Relaxed point defects in ZnIn2S4 (I-4)

Each is one defect in a periodic cell, named by the atoms that it adds and removes. Nearby atoms may have rearranged, and its site needn't be the most stable one. Unless it was free, the lattice is the bulk crystal's, which may come from another functional.

S in place of one In atom (In15S33Zn8, charge +2, atomic moments summing to 0.7 μB), loosely relaxed in r2SCAN:
56
Lattice="-11.0027 0 0 0 -11.0027 0 -5.5014 -5.5014 11.2014" pbc="T T T"
Zn -5.471 -10.991 0.014
In -8.176 -2.72 0.042
Zn -5.477 -5.434 0.068
S -1.426 -1.196 1.442
S -4.057 -9.788 1.46
S -9.731 -9.474 1.539
S -1.114 -6.879 1.523
S -6.861 -6.685 1.498
S -9.541 -4.225 1.478
S -4.051 -4.224 1.475
S -6.874 -1.173 1.464
S -10.956 -8.213 2.622
In -5.459 -8.253 2.815
In -11 -2.711 2.794
In -5.431 -2.665 2.824
S -9.683 -7.02 3.811
S -6.991 -9.715 4.112
S -12.584 -4.103 4.111
S -9.514 -12.311 4.17
S -3.945 -6.888 4.199
S -6.964 -4.086 4.153
S -3.926 -12.278 4.28
S -12.801 -9.918 4.302
Zn -8.277 -8.42 5.512
In -11.155 -5.543 5.483
Zn -8.262 -13.728 5.554
In -5.483 -5.496 5.551
Zn -13.734 -13.759 5.678
In -11.065 -11.083 5.657
In -5.529 -10.986 5.678
Zn -2.826 -8.343 5.675
S -6.966 -7.021 6.854
S -9.693 -4.086 6.852
S -6.889 -12.537 7.047
S -9.703 -9.488 6.999
S -12.346 -7.064 7.009
S -4.169 -4.008 7.041
S -12.337 -12.591 7.151
S -4.242 -9.463 7.156
In -8.31 -5.532 8.314
In -13.751 -10.99 8.408
In -8.262 -10.985 8.392
In -13.731 -5.494 8.383
S -6.747 -15.119 9.7
S -12.245 -15.102 9.818
S -15.274 -12.406 9.78
S -12.226 -9.605 9.799
S -6.747 -9.621 9.826
S -9.779 -6.889 9.764
S -9.699 -12.352 9.888
S -15.211 -6.847 9.851
Zn -5.645 -5.574 11.119
In -8.244 -13.845 11.187
In -13.644 -13.604 11.173
Zn -16.327 -10.88 11.162
In -8.262 -8.222 11.196

Zn in place of one S atom (In16S31Zn9, charge +2), loosely relaxed in r2SCAN:
56
Lattice="-11.0027 0 0 0 -11.0027 0 -5.5014 -5.5014 11.2014" pbc="T T T"
In -8.635 -8.267 0.337
S -4.087 -9.745 1.423
S -6.962 -6.683 1.425
S -1.367 -6.739 1.419
S -9.634 -4.275 1.41
S -4.144 -4.277 1.381
S -6.886 -1.271 1.399
S -1.475 -1.181 1.367
In -10.665 -8.27 2.486
In -5.447 -8.121 2.675
In -11.116 -2.789 2.663
In -5.445 -2.829 2.866
Zn -8.008 -11.199 3.076
S -12.355 -9.498 3.984
S -3.97 -12.314 4.126
S -9.442 -6.78 4.131
S -12.564 -4.11 4.124
S -9.6 -12.381 4.189
S -6.951 -9.554 4.22
S -4.011 -6.808 4.168
S -7.046 -4.136 4.186
Zn -13.658 -8.194 5.486
In -11.024 -5.485 5.5
Zn -2.75 -13.721 5.583
In -11.129 -10.85 5.595
In -5.519 -5.498 5.625
In -5.393 -11.018 5.666
Zn -8.379 -8.12 5.659
Zn -8.21 -2.785 5.665
S -12.342 -12.483 6.99
S -6.866 -12.463 7.013
S -4.033 -9.458 6.961
S -9.695 -9.448 7.024
S -12.347 -6.943 6.997
S -9.745 -3.927 6.986
S -4.178 -3.927 6.999
S -6.881 -7.002 7.057
In -8.356 -5.456 8.324
In -13.76 -11.036 8.433
In -8.3 -10.972 8.394
In -13.737 -5.399 8.36
S -6.76 -15.102 9.696
S -12.23 -9.584 9.749
S -6.818 -9.52 9.75
S -15.221 -6.933 9.68
S -15.327 -12.37 9.793
S -9.774 -12.417 9.757
S -9.889 -6.795 9.753
S -12.531 -14.993 9.995
Zn -5.839 -5.849 10.804
Zn -11.005 -16.289 11.129
Zn -5.597 -10.962 11.138
In -13.815 -8.33 11.139
In -8.402 -8.219 11.139
In -8.22 -13.716 11.192
Zn -11.064 -11.047 11.157

Zn in place of one S atom (In16S31Zn9, charge +4), loosely relaxed in r2SCAN:
56
Lattice="-11.0027 0 0 0 -11.0027 0 -5.5014 -5.5014 11.2014" pbc="T T T"
Zn -5.465 -5.423 0.017
S -1.441 -6.706 1.241
S -4.056 -9.786 1.426
S -6.935 -6.667 1.446
S -9.587 -4.312 1.432
S -6.864 -1.287 1.396
S -1.462 -1.206 1.403
S -4.061 -4.283 1.462
In -5.416 -8.179 2.685
In -11.102 -2.83 2.672
In -5.422 -2.827 2.882
Zn -7.953 -11.282 3.116
In -11.505 -7.786 3.148
S -12.649 -9.658 4.137
S -9.56 -6.758 4.146
S -7.061 -4.15 4.148
S -9.604 -12.405 4.199
S -3.988 -12.291 4.154
S -6.988 -9.553 4.194
S -4.005 -6.812 4.154
S -12.55 -4.124 4.174
Zn -2.786 -13.716 5.595
In -11.089 -10.889 5.627
Zn -8.416 -8.159 5.626
Zn -2.84 -8.208 5.622
In -5.538 -5.483 5.598
In -5.447 -11.023 5.677
In -11.027 -5.374 5.674
Zn -8.19 -2.806 5.66
S -12.376 -12.47 7.006
S -6.869 -12.492 7.036
S -9.716 -9.442 7.032
S -4.255 -9.372 7.05
S -12.363 -7.001 6.995
S -6.903 -7.025 6.979
S -4.205 -3.937 7.007
S -9.687 -3.88 7.075
In -13.76 -10.867 8.296
In -13.808 -5.482 8.302
In -8.318 -5.51 8.331
In -8.299 -10.977 8.386
S -12.216 -15.204 9.734
S -6.735 -15.117 9.68
S -15.244 -12.363 9.671
S -6.759 -9.577 9.735
S -15.237 -6.937 9.715
S -9.809 -6.912 9.741
S -9.83 -12.371 9.764
S -12.225 -9.57 9.762
In -13.314 -13.342 10.736
Zn -5.88 -5.873 10.818
In -8.296 -13.798 11.087
Zn -5.459 -10.952 11.113
In -13.815 -8.328 11.15
Zn -10.9 -16.469 11.178
In -8.313 -8.282 11.158

Zn in place of one S atom (In16S31Zn9, charge -2), loosely relaxed in r2SCAN:
56
Lattice="-11.0027 0 0 0 -11.0027 0 -5.5014 -5.5014 11.2014" pbc="T T T"
In -8.878 -8.623 0.007
Zn -5.597 -5.604 0.012
Zn -0.016 -5.533 0.021
In -2.601 -8.255 0.131
Zn -10.663 -0.16 0.066
S -7.049 -6.852 1.271
S -4.138 -9.749 1.431
S -4.194 -4.288 1.433
S -9.61 -4.228 1.427
S -1.475 -1.264 1.352
S -6.956 -1.169 1.416
S -1.19 -6.845 1.543
Zn -9.329 -10.874 2.085
In -10.417 -8.483 2.73
In -5.611 -8.177 2.687
In -11.084 -2.733 2.735
In -5.516 -2.705 2.799
S -12.467 -9.53 4.13
S -4.068 -6.821 4.109
S -9.575 -12.388 4.24
S -3.984 -12.325 4.171
S -7.047 -9.597 4.182
S -12.517 -4.107 4.22
S -7.026 -4.09 4.188
S -9.368 -6.692 4.29
Zn -2.745 -8.199 5.49
Zn -13.758 -13.708 5.631
In -11.094 -10.895 5.589
In -5.493 -10.942 5.576
In -5.519 -5.487 5.593
In -10.954 -5.44 5.628
Zn -8.245 -13.752 5.664
Zn -8.252 -8.166 5.664
S -4.149 -9.405 6.944
S -6.831 -12.477 7.007
S -12.368 -12.445 7.045
S -9.629 -9.496 7.043
S -12.343 -7 6.953
S -4.142 -3.995 7.016
S -6.826 -6.97 7.096
S -9.641 -3.92 7.122
In -8.247 -11.02 8.431
In -13.796 -10.915 8.402
In -13.701 -5.516 8.381
In -8.224 -5.442 8.491
S -15.373 -12.254 9.637
S -15.247 -7.057 9.563
S -12.319 -15.045 9.735
S -12.213 -9.59 9.793
S -6.803 -9.589 9.829
S -9.836 -6.858 9.765
S -6.642 -15.212 9.932
S -9.665 -12.44 9.868
Zn -11.044 -16.367 11.126
In -8.376 -8.264 11.196
In -13.788 -8.233 11.16

Zn in place of one S atom (In16S31Zn9, charge -4), loosely relaxed in r2SCAN:
56
Lattice="-11.0027 0 0 0 -11.0027 0 -5.5014 -5.5014 11.2014" pbc="T T T"
Zn -5.672 -10.698 0.002
In -8.459 -8.322 0.018
Zn -10.972 -5.457 0.014
In -2.897 -2.842 0.02
In -2.558 -8.253 0.085
In -7.888 -2.678 0.258
S -6.877 -6.589 1.317
Zn -9.286 -10.319 1.405
S -4.138 -9.623 1.442
S -3.868 -4.571 1.419
S -9.62 -4.167 1.437
S -1.558 -1.286 1.35
S -7.286 -11.502 1.473
S -1.104 -6.891 1.485
In -5.818 -3.013 2.383
In -5.585 -8.072 2.747
In -11.074 -2.671 2.728
In -10.536 -8.596 2.776
S -4.18 -12.586 4.032
S -9.564 -12.362 4.226
S -12.572 -9.572 4.191
S -6.994 -9.495 4.245
S -4.074 -6.772 4.246
S -12.522 -4.088 4.188
S -9.471 -6.777 4.298
S -7.079 -4.22 4.315
In -5.45 -11.043 5.433
Zn -2.861 -13.733 5.569
In -11.1 -10.937 5.566
Zn -2.782 -8.205 5.58
In -11.02 -5.449 5.6
Zn -8.287 -2.773 5.626
Zn -8.267 -8.152 5.697
In -5.576 -5.484 5.747
S -6.827 -12.496 6.947
S -4.211 -9.484 6.927
S -12.449 -12.453 6.975
S -9.645 -9.526 7.036
S -12.361 -6.989 6.994
S -4.121 -4.024 7.103
S -9.716 -3.93 7.08
S -6.906 -7.007 7.215
In -8.189 -11.025 8.372
In -13.751 -10.858 8.398
In -13.707 -5.538 8.518
In -8.387 -5.467 8.504
S -12.174 -14.936 9.547
S -9.598 -12.512 9.746
S -15.293 -12.222 9.675
S -12.103 -9.619 9.739
S -15.047 -7.228 9.694
S -6.712 -15.267 9.84
S -6.778 -9.58 9.777
S -9.917 -6.82 9.932
Zn -10.861 -11.07 11.128
Zn -16.357 -5.777 11.166

Zn in place of one S atom (In16S31Zn9, charge +3, atomic moments summing to 0.5 μB), loosely relaxed in r2SCAN:
56
Lattice="-11.0027 0 0 0 -11.0027 0 -5.5014 -5.5014 11.2014" pbc="T T T"
In -8.443 -8.066 0.127
S -1.4 -6.723 1.33
S -4.071 -9.752 1.44
S -9.638 -4.288 1.397
S -4.105 -4.3 1.399
S -6.862 -1.299 1.396
S -1.477 -1.187 1.367
S -6.94 -6.636 1.483
In -10.916 -8.087 2.721
In -5.424 -8.138 2.702
In -11.121 -2.799 2.657
In -5.424 -2.856 2.874
Zn -7.958 -11.262 3.097
S -12.449 -9.548 4.033
S -3.966 -12.317 4.121
S -12.56 -4.124 4.127
S -9.601 -12.394 4.184
S -6.954 -9.568 4.21
S -9.425 -6.756 4.155
S -4.001 -6.801 4.181
S -7.048 -4.142 4.184
Zn -13.698 -8.185 5.544
Zn -2.755 -13.725 5.577
In -11.111 -10.874 5.604
In -5.525 -5.493 5.635
In -11.029 -5.446 5.555
In -5.395 -11.036 5.666
Zn -8.368 -8.165 5.661
Zn -8.204 -2.786 5.665
S -12.339 -12.496 6.989
S -6.864 -12.472 7.021
S -9.713 -9.446 7.025
S -4.087 -9.443 6.98
S -12.336 -6.955 7.014
S -6.885 -7.019 7.042
S -9.73 -3.911 7.01
S -4.181 -3.921 7.006
In -8.35 -5.477 8.32
In -13.756 -5.416 8.348
In -13.74 -10.999 8.381
In -8.309 -10.978 8.383
S -6.747 -15.114 9.679
S -9.795 -12.421 9.742
S -15.356 -12.338 9.724
S -6.83 -9.504 9.719
S -15.221 -6.948 9.676
S -9.888 -6.809 9.749
S -12.221 -9.598 9.754
S -12.475 -15.038 9.969
Zn -5.859 -5.881 10.785
In -8.255 -13.766 11.135
Zn -5.586 -10.905 11.098
In -13.808 -8.337 11.133
In -8.405 -8.225 11.138
Zn -10.979 -16.335 11.168
Zn -11.024 -11.03 11.165

Zn in place of one S atom (In16S31Zn9, charge -1, atomic moments summing to 0.6 μB), loosely relaxed in r2SCAN:
56
Lattice="-11.0027 0 0 0 -11.0027 0 -5.5014 -5.5014 11.2014" pbc="T T T"
Zn -5.611 -5.595 0.011
In -2.791 -2.706 0.025
In -2.634 -8.27 0.126
Zn -10.984 -5.567 0.057
S -7.076 -6.9 1.255
S -1.31 -1.185 1.332
S -4.141 -9.771 1.437
S -9.577 -4.244 1.439
S -4.218 -4.216 1.411
S -7.024 -1.119 1.4
S -1.155 -6.923 1.553
Zn -9.196 -10.645 2.199
In -5.612 -8.199 2.69
In -11.046 -2.747 2.746
In -5.564 -2.669 2.788
In -10.595 -8.525 2.883
S -4.081 -6.838 4.105
S -9.56 -12.351 4.209
S -4.015 -12.316 4.158
S -12.548 -9.604 4.202
S -7.075 -9.616 4.161
S -12.524 -4.104 4.184
S -7.047 -4.094 4.162
S -9.412 -6.738 4.27
Zn -2.801 -8.21 5.535
Zn -8.239 -13.743 5.639
Zn -2.78 -13.716 5.599
In -5.517 -10.95 5.583
In -11.09 -10.934 5.635
In -5.534 -5.484 5.572
In -10.978 -5.446 5.609
Zn -8.269 -8.183 5.662
S -12.341 -7.027 6.942
S -12.392 -12.49 7.047
S -6.844 -12.483 7.015
S -4.192 -9.427 6.995
S -4.152 -4.003 6.998
S -9.63 -9.507 7.059
S -6.835 -6.98 7.073
S -9.646 -3.925 7.078
In -13.688 -5.519 8.336
In -13.814 -10.96 8.406
In -8.236 -11.013 8.459
In -8.228 -5.444 8.454
S -15.242 -6.978 9.611
S -12.243 -15.056 9.651
S -15.34 -12.331 9.7
S -12.237 -9.602 9.776
S -9.789 -6.855 9.784
S -6.669 -15.158 9.877
S -9.675 -12.427 9.884
S -6.769 -9.616 9.88
Zn -11.043 -16.373 11.115
In -14.213 -14.18 11.133
In -13.794 -8.25 11.143
Zn -16.129 -16.485 11.196

Zn in place of one S atom (In16S31Zn9, charge -3, atomic moments summing to 0.6 μB), loosely relaxed in r2SCAN:
56
Lattice="-11.0027 0 0 0 -11.0027 0 -5.5014 -5.5014 11.2014" pbc="T T T"
Zn -5.672 -10.689 0.006
Zn -10.968 -5.465 0.02
In -2.837 -2.793 0.041
In -2.591 -8.234 0.088
In -7.851 -2.707 0.335
S -6.899 -6.672 1.253
S -4.123 -9.645 1.446
S -3.911 -4.494 1.417
S -1.42 -1.25 1.371
S -7.306 -11.457 1.486
Zn -9.207 -10.151 1.461
S -1.136 -6.876 1.496
S -9.609 -4.208 1.451
In -5.841 -3.012 2.431
In -5.586 -8.096 2.734
In -10.691 -8.609 2.82
In -11.041 -2.735 2.778
S -4.207 -12.588 4.017
S -9.548 -12.369 4.23
S -12.61 -9.629 4.218
S -7.009 -9.499 4.234
S -4.074 -6.776 4.215
S -12.537 -4.116 4.194
S -9.503 -6.844 4.27
S -7.095 -4.26 4.312
In -5.47 -11.04 5.434
In -11.092 -10.971 5.592
Zn -2.803 -8.202 5.571
In -11.015 -5.477 5.595
Zn -8.267 -2.783 5.627
Zn -2.886 -2.745 5.556
Zn -8.273 -8.175 5.701
In -5.572 -5.513 5.739
S -4.227 -9.473 6.927
S -12.478 -12.472 6.975
S -6.828 -12.495 6.954
S -9.655 -9.532 7.045
S -12.36 -7.021 6.987
S -9.695 -3.959 7.069
S -4.132 -4.041 7.099
S -6.907 -7.025 7.214
In -8.179 -11.007 8.382
In -13.755 -10.845 8.384
In -13.68 -5.539 8.481
In -8.363 -5.476 8.504
S -12.12 -14.948 9.498
S -15.312 -12.216 9.647
S -9.605 -12.487 9.747
S -12.126 -9.597 9.74
S -6.7 -15.212 9.829
S -6.759 -9.57 9.797
S -15.023 -7.129 9.801
S -9.88 -6.809 9.955
In -13.924 -13.841 11.038
Zn -10.878 -11.049 11.118
Zn -16.37 -5.705 11.102

Zn in place of one In atom (In15S32Zn9, charge -1), relaxed in r2SCAN:
56
Lattice="-11.0027 0 0 0 -11.0027 0 -5.5014 -5.5014 11.2014" pbc="T T T"
Zn -10.985 -10.946 0.052
In -8.326 -8.28 0.067
In -2.685 -8.223 0.068
Zn -0.033 -5.555 0.054
S -4.099 -9.766 1.426
S -6.905 -6.744 1.425
S -9.601 -4.264 1.421
S -4.105 -4.272 1.422
S -6.9 -1.235 1.42
S -1.409 -1.243 1.422
S -9.689 -9.703 1.507
S -1.319 -6.808 1.51
Zn -11.003 -8.253 2.8
In -5.505 -8.256 2.792
In -11.007 -2.753 2.79
In -5.503 -2.752 2.793
S -12.457 -9.561 4.097
S -9.558 -6.94 4.098
S -9.504 -12.363 4.177
S -3.993 -12.366 4.185
S -7.013 -9.643 4.182
S -4.005 -6.856 4.178
S -12.513 -4.139 4.181
S -7.019 -4.138 4.181
In -11.034 -10.933 5.525
In -10.98 -5.569 5.527
Zn -8.279 -13.755 5.607
Zn -13.731 -13.747 5.613
In -5.5 -10.992 5.598
Zn -13.706 -8.275 5.555
Zn -8.305 -8.222 5.562
In -5.51 -5.509 5.598
S -12.325 -12.486 7.005
S -6.855 -12.52 7.018
S -9.65 -9.496 7.022
S -4.127 -9.486 7.01
S -12.359 -7.012 7.022
S -6.876 -7.02 7.015
S -9.68 -4.018 7
S -4.151 -3.986 7.018
In -13.749 -11.013 8.395
In -8.264 -11.012 8.396
In -13.749 -5.497 8.395
In -8.264 -5.493 8.394
S -12.28 -15.088 9.802
S -6.755 -15.116 9.783
S -15.26 -12.389 9.784
S -9.735 -12.421 9.803
S -12.247 -9.614 9.79
S -6.742 -9.638 9.796
S -15.274 -6.865 9.796
S -9.769 -6.89 9.786
Zn -11.008 -16.478 11.2
Zn -11.003 -11.029 11.2
In -8.248 -8.258 11.195
In -13.767 -8.245 11.196

In in place of one S atom (In17S31Zn8, charge +1), loosely relaxed in r2SCAN:
56
Lattice="-11.0027 0 0 0 -11.0027 0 -5.5014 -5.5014 11.2014" pbc="T T T"
In -2.731 -8.244 0.017
In -8.024 -8.415 0.05
Zn -10.961 -5.644 0.081
S -4.136 -9.751 1.41
S -6.843 -6.615 1.403
S -9.591 -4.255 1.439
S -4.128 -4.21 1.421
S -6.969 -1.186 1.365
S -1.402 -1.178 1.377
S -1.286 -6.934 1.509
In -8.75 -10.105 2.23
In -5.407 -8.081 2.732
In -11.024 -2.743 2.75
In -5.552 -2.733 2.799
In -11.015 -8.57 2.96
S -9.54 -12.277 4.135
S -4.033 -12.315 4.121
S -7.002 -9.484 4.15
S -12.572 -4.078 4.115
S -7.064 -4.138 4.143
S -9.572 -6.832 4.161
S -12.736 -9.72 4.341
S -3.969 -6.801 4.254
In -11.075 -5.468 5.527
Zn -2.786 -13.705 5.572
In -5.502 -10.992 5.588
Zn -8.355 -8.117 5.633
In -5.538 -5.455 5.608
Zn -8.256 -2.728 5.557
In -11.097 -10.977 5.669
Zn -2.841 -8.243 5.731
S -9.718 -3.911 6.939
S -6.868 -12.5 6.977
S -9.648 -9.486 7.026
S -12.351 -6.985 7.019
S -6.887 -6.975 7.043
S -4.187 -3.921 7.008
S -12.382 -12.558 7.056
S -4.258 -9.51 7.123
In -13.686 -5.378 8.324
In -8.364 -5.441 8.311
In -13.818 -11.079 8.44
In -8.219 -10.978 8.397
S -12.046 -15.049 9.573
S -6.774 -15.082 9.683
S -12.257 -9.59 9.703
S -15.171 -6.851 9.7
S -9.719 -12.37 9.784
S -9.763 -6.898 9.753
S -15.179 -12.526 9.902
S -6.701 -9.68 9.874
Zn -5.826 -5.807 10.797
Zn -10.994 -16.437 11.103
Zn -10.985 -10.945 11.146
In -13.779 -8.31 11.142
In -8.269 -8.267 11.171

In in place of one S atom (In17S31Zn8, charge +3), loosely relaxed in r2SCAN:
56
Lattice="-11.0027 0 0 0 -11.0027 0 -5.5014 -5.5014 11.2014" pbc="T T T"
Zn -5.45 -10.961 0
In -2.712 -8.293 0.005
Zn -10.99 -5.521 0.027
Zn -5.475 -5.456 0.022
S -1.202 -6.943 1.427
S -6.989 -1.182 1.423
S -1.433 -1.2 1.403
S -4.082 -9.792 1.453
S -6.921 -6.687 1.477
S -9.583 -4.283 1.455
S -4.16 -4.211 1.477
In -8.716 -10.533 2.569
In -11.08 -2.803 2.731
In -10.83 -8.414 2.847
In -5.399 -8.183 2.76
In -5.538 -2.735 2.897
S -3.991 -12.303 4.149
S -12.574 -4.135 4.135
S -9.569 -12.373 4.207
S -12.513 -9.675 4.164
S -6.961 -9.561 4.227
S -9.443 -6.84 4.166
S -3.975 -6.788 4.17
S -7.074 -4.152 4.179
In -11.037 -5.498 5.522
Zn -2.772 -13.734 5.58
Zn -2.731 -8.212 5.556
In -5.536 -5.5 5.611
In -5.468 -11.053 5.661
In -11.092 -10.97 5.696
Zn -8.314 -8.17 5.689
Zn -8.202 -2.788 5.671
S -4.185 -9.413 6.984
S -12.32 -7.023 6.999
S -9.744 -3.944 6.985
S -4.193 -3.943 7.005
S -12.393 -12.536 7.067
S -6.858 -12.515 7.065
S -9.668 -9.486 7.053
S -6.865 -7.004 7.075
In -13.783 -10.916 8.327
In -13.77 -5.488 8.271
In -8.365 -5.48 8.33
In -8.273 -10.999 8.432
S -6.758 -15.12 9.686
S -15.28 -12.382 9.716
S -15.22 -6.933 9.694
S -12.242 -15.174 9.754
S -9.754 -12.403 9.848
S -12.239 -9.607 9.775
S -6.764 -9.625 9.844
S -9.827 -6.892 9.769
Zn -5.859 -5.868 10.804
In -13.428 -13.415 10.86
In -13.802 -8.314 11.157
In -8.334 -8.262 11.191

In in place of one S atom (In17S31Zn8, charge +5), loosely relaxed in r2SCAN:
56
Lattice="-11.0027 0 0 0 -11.0027 0 -5.5014 -5.5014 11.2014" pbc="T T T"
S -1.446 -6.683 1.255
S -6.79 -1.358 1.331
S -4.041 -9.782 1.434
S -6.955 -6.652 1.426
S -9.593 -4.328 1.442
S -4.026 -4.308 1.428
S -1.491 -1.218 1.401
In -5.378 -8.115 2.625
In -11.195 -2.906 2.628
In -5.345 -2.895 2.903
In -7.983 -11.307 3.111
In -11.496 -7.749 3.161
S -3.97 -12.288 4.145
S -12.653 -9.638 4.116
S -4.007 -6.784 4.146
S -7.059 -4.157 4.126
S -6.939 -9.476 4.246
S -9.553 -6.728 4.165
S -12.587 -4.158 4.199
S -9.704 -12.475 4.256
Zn -2.794 -13.721 5.613
Zn -2.844 -8.186 5.608
In -5.543 -5.486 5.609
In -5.385 -11.038 5.715
In -11.163 -10.844 5.675
Zn -8.455 -8.089 5.689
In -11.033 -5.364 5.705
Zn -8.159 -2.874 5.696
S -12.401 -12.467 7.03
S -6.868 -12.487 7.01
S -9.718 -9.445 7.041
S -12.364 -7.012 6.998
S -6.889 -7.019 7.01
S -4.223 -3.934 7.018
S -4.251 -9.344 7.055
S -9.684 -3.87 7.102
In -13.785 -10.855 8.312
In -13.823 -5.495 8.295
In -8.296 -10.989 8.387
In -8.297 -5.489 8.351
S -12.216 -15.213 9.704
S -6.714 -15.099 9.692
S -15.251 -12.378 9.655
S -12.22 -9.562 9.747
S -6.743 -9.594 9.72
S -15.256 -6.931 9.724
S -9.811 -6.907 9.716
S -9.825 -12.384 9.76
In -13.282 -13.326 10.685
Zn -5.894 -5.868 10.831
Zn -10.843 -16.409 11.122
In -8.273 -13.783 11.095
Zn -5.456 -10.983 11.109
In -13.856 -8.375 11.11
In -8.311 -8.286 11.109
Zn -10.967 -10.923 11.2

In in place of one S atom (In17S31Zn8, charge -1), loosely relaxed in r2SCAN:
56
Lattice="-11.0027 0 0 0 -11.0027 0 -5.5014 -5.5014 11.2014" pbc="T T T"
Zn -10.991 -5.564 0.039
In -8.237 -8.382 0.125
In -2.624 -8.262 0.078
S -6.896 -1.209 1.345
S -4.133 -9.731 1.416
S -6.873 -6.614 1.412
S -4.113 -4.31 1.446
S -9.608 -4.208 1.422
S -1.581 -1.335 1.414
S -1.281 -6.807 1.526
In -9.354 -10.477 1.66
In -5.517 -8.144 2.74
In -11.065 -2.739 2.775
In -5.495 -2.745 2.772
In -10.767 -8.401 2.897
S -3.997 -12.336 4.146
S -7.052 -9.571 4.125
S -9.56 -12.34 4.21
S -4.01 -6.823 4.201
S -12.522 -4.118 4.227
S -7.023 -4.101 4.169
S -12.621 -9.582 4.274
S -9.462 -6.702 4.28
In -5.515 -10.958 5.531
Zn -8.238 -13.733 5.619
Zn -2.773 -13.716 5.619
In -11.095 -10.928 5.614
Zn -8.278 -8.162 5.615
In -5.512 -5.462 5.602
Zn -2.813 -8.218 5.669
In -11.002 -5.444 5.677
S -12.372 -12.496 7.046
S -6.812 -12.494 6.99
S -9.625 -9.489 7.024
S -4.232 -9.49 7.046
S -12.37 -6.984 7.044
S -4.171 -3.954 7.037
S -6.824 -6.992 7.051
S -9.61 -3.923 7.089
In -13.811 -11.01 8.42
In -8.222 -11.015 8.379
In -8.212 -5.468 8.428
In -13.726 -5.436 8.421
S -15.241 -7.077 9.532
S -12.122 -15.036 9.616
S -12.219 -9.615 9.742
S -9.773 -6.888 9.737
S -15.236 -12.407 9.825
S -9.655 -12.429 9.812
S -6.739 -9.641 9.806
S -6.641 -15.237 9.905
Zn -10.992 -16.404 11.094
In -13.766 -8.263 11.127
In -8.349 -8.338 11.147
Zn -5.528 -5.957 11.121
Zn -10.981 -11.03 11.165

In in place of one S atom (In17S31Zn8, charge +2, atomic moments summing to 0.6 μB), relaxed in r2SCAN:
56
Lattice="-11.0027 0 0 0 -11.0027 0 -5.5014 -5.5014 11.2014" pbc="T T T"
In -8.114 -8.32 0.057
Zn -10.982 -5.574 0.053
S -4.113 -9.769 1.417
S -9.589 -4.254 1.441
S -4.16 -4.211 1.423
S -6.974 -1.179 1.373
S -1.421 -1.17 1.369
S -1.279 -6.92 1.461
S -6.874 -6.658 1.451
In -8.698 -10.277 2.345
In -5.382 -8.116 2.745
In -11.046 -2.743 2.721
In -5.543 -2.728 2.831
In -10.988 -8.438 2.937
S -9.543 -12.257 4.113
S -4.01 -12.304 4.123
S -12.566 -4.087 4.1
S -6.974 -9.514 4.177
S -9.51 -6.833 4.156
S -3.959 -6.8 4.239
S -7.069 -4.129 4.154
S -12.646 -9.706 4.262
In -11.067 -5.467 5.511
Zn -8.239 -13.719 5.576
Zn -2.775 -13.711 5.564
In -5.478 -11.019 5.619
In -5.534 -5.46 5.605
In -11.09 -10.968 5.686
Zn -2.797 -8.243 5.681
Zn -8.322 -8.14 5.655
S -9.734 -3.911 6.934
S -6.87 -12.497 7.005
S -9.65 -9.477 7.03
S -12.333 -6.985 7.006
S -4.18 -3.921 6.999
S -12.37 -12.562 7.051
S -4.202 -9.505 7.089
S -6.872 -6.977 7.05
In -13.707 -5.402 8.309
In -8.369 -5.448 8.298
In -13.798 -11.074 8.432
In -8.239 -10.978 8.413
S -12.155 -15.054 9.675
S -6.772 -15.088 9.662
S -12.255 -9.604 9.725
S -15.187 -6.871 9.688
S -9.793 -6.884 9.743
S -9.741 -12.381 9.793
S -15.231 -12.496 9.882
S -6.726 -9.638 9.85
Zn -5.846 -5.822 10.777
Zn -10.985 -16.438 11.122
In -13.792 -8.309 11.132
In -8.238 -13.77 11.19
Zn -11.01 -10.973 11.168
In -8.307 -8.258 11.168

In in place of one S atom (In17S31Zn8, charge +4, atomic moments summing to 0.5 μB), relaxed in r2SCAN:
56
Lattice="-11.0027 0 0 0 -11.0027 0 -5.5014 -5.5014 11.2014" pbc="T T T"
S -1.416 -6.724 1.287
S -4.064 -9.781 1.434
S -9.581 -4.302 1.446
S -4.092 -4.264 1.445
S -6.843 -1.309 1.355
S -1.457 -1.214 1.421
S -6.923 -6.666 1.453
In -8.45 -10.801 2.617
In -5.385 -8.151 2.708
In -11.114 -2.845 2.703
In -5.446 -2.816 2.896
In -11.419 -7.853 3.14
S -3.975 -12.304 4.143
S -7.062 -4.167 4.149
S -9.605 -12.408 4.208
S -12.62 -9.677 4.152
S -6.954 -9.517 4.217
S -9.527 -6.769 4.174
S -3.965 -6.799 4.171
S -12.566 -4.151 4.182
Zn -2.791 -13.732 5.598
In -5.458 -11.055 5.648
Zn -2.816 -8.222 5.632
In -5.526 -5.492 5.599
In -11.1 -10.929 5.667
Zn -8.372 -8.15 5.665
In -11.03 -5.391 5.678
Zn -8.171 -2.804 5.65
S -12.389 -12.508 7.033
S -6.858 -12.506 7.039
S -9.697 -9.461 7.03
S -4.25 -9.408 7.028
S -12.349 -7.015 7.015
S -6.871 -7.015 7.019
S -4.209 -3.942 7.018
S -9.678 -3.882 7.062
In -13.79 -10.912 8.306
In -13.804 -5.489 8.305
In -8.292 -5.484 8.341
In -8.279 -10.984 8.394
S -12.222 -15.197 9.741
S -6.714 -15.105 9.707
S -15.266 -12.392 9.701
S -12.232 -9.602 9.735
S -15.236 -6.93 9.732
S -9.787 -6.903 9.728
S -9.803 -12.388 9.766
S -6.747 -9.59 9.757
In -13.353 -13.378 10.79
Zn -5.856 -5.853 10.858
In -8.278 -13.794 11.116
Zn -16.458 -10.963 11.145
In -13.802 -8.352 11.131
Zn -10.889 -16.471 11.16
Zn -10.966 -10.942 11.194
In -8.307 -8.276 11.156
